Relaxed crystal structures

K2ZrBr2Cl4 (C2/m), relaxed in r2SCAN+rVV10:
{"group": "C2/m", "cell": {"a": 12.539, "b": 7.051, "c": 7.221, "beta": 125.01}, "sites": [["K", "4i", 0.2466, 0, 0.7725], ["Zr", "2a", 0, 0, 0], ["Br", "4i", 0.2514, 0, 0.3229], ["Cl", "8j", 0.0359, 0.2456, 0.7979]]}

K3BrCl2 (I4/mmm), relaxed in r2SCAN+rVV10:
{"group": "I4/mmm", "cell": {"a": 4.488, "c": 18.994}, "sites": [["Br", "2a", 0, 0, 0], ["K", "2b", 0, 0, 0.5], ["K", "4e", 0, 0, 0.1702], ["Cl", "4e", 0, 0, 0.3335]]}

K2ZrBr2Cl4 (P4/mnc), relaxed in r2SCAN+rVV10:
{"group": "P4/mnc", "cell": {"a": 6.979, "c": 10.609}, "sites": [["K", "4d", 0, 0.5, 0.25], ["Zr", "2a", 0, 0, 0], ["Br", "4e", 0, 0, 0.2498], ["Cl", "8h", 0.3019, 0.1822, 0]]}

KBrCl2 (Pnma), relaxed in r2SCAN+rVV10:
{"group": "Pnma", "cell": {"a": 9.321, "b": 5.791, "c": 8.202}, "sites": [["K", "4c", 0.8332, 0.25, 0.4696], ["Br", "4c", 0.3747, 0.25, 0.5477], ["Cl", "4c", 0.1643, 0.25, 0.358], ["Cl", "4c", 0.5667, 0.25, 0.7309]]}

KCl3 (Pnma), relaxed in r2SCAN+rVV10:
{"group": "Pnma", "cell": {"a": 9.024, "b": 5.657, "c": 8.28}, "sites": [["K", "4c", 0.8237, 0.25, 0.4588], ["Cl", "4c", 0.3769, 0.25, 0.5579], ["Cl", "4c", 0.1647, 0.25, 0.3708], ["Cl", "4c", 0.5617, 0.25, 0.727]]}

KCl3 (Pnnm), relaxed in r2SCAN+rVV10:
{"group": "Pnnm", "cell": {"a": 5.284, "b": 8.827, "c": 4.823}, "sites": [["K", "2a", 0, 0, 0], ["Cl", "2c", 0, 0.5, 0], ["Cl", "4g", 0.3016, 0.3111, 0]]}

KCl3 (Pa-3), relaxed in r2SCAN+rVV10:
{"group": "Pa-3", "cell": {"a": 7.659}, "sites": [["K", "4a", 0, 0, 0], ["Cl", "4b", 0.5, 0.5, 0.5], ["Cl", "8c", 0.3263, 0.3263, 0.3263]]}

KCl3 (C2/m), relaxed in r2SCAN+rVV10:
{"group": "C2/m", "cell": {"a": 9.078, "b": 4.874, "c": 5.054, "beta": 97.84}, "sites": [["K", "2a", 0, 0, 0], ["Cl", "2d", 0.5, 0, 0.5], ["Cl", "4i", 0.6874, 0, 0.2366]]}

KCl3 (Pbcn), relaxed in r2SCAN+rVV10:
{"group": "Pbcn", "cell": {"a": 5.485, "b": 10.02, "c": 8.287}, "sites": [["K", "4c", 0, 0.3897, 0.25], ["Cl", "4a", 0, 0, 0], ["Cl", "8d", 0.7143, 0.1493, 0.0945]]}

KCl3 (P-3c1), relaxed in r2SCAN+rVV10:
{"group": "P-3c1", "cell": {"a": 8.517, "c": 9.979}, "sites": [["K", "2b", 0, 0, 0], ["K", "4d", "1/3", "2/3", 0.3596], ["Cl", "6f", 0.2692, 0, 0.25], ["Cl", "12g", 0.393, 0.2501, 0.3892]]}

KCl3 (Pbca), relaxed in r2SCAN+rVV10:
{"group": "Pbca", "cell": {"a": 7.164, "b": 8.51, "c": 7.284}, "sites": [["K", "4a", 0, 0, 0], ["Cl", "4b", 0, 0, 0.5], ["Cl", "8c", 0.163, 0.187, 0.3367]]}
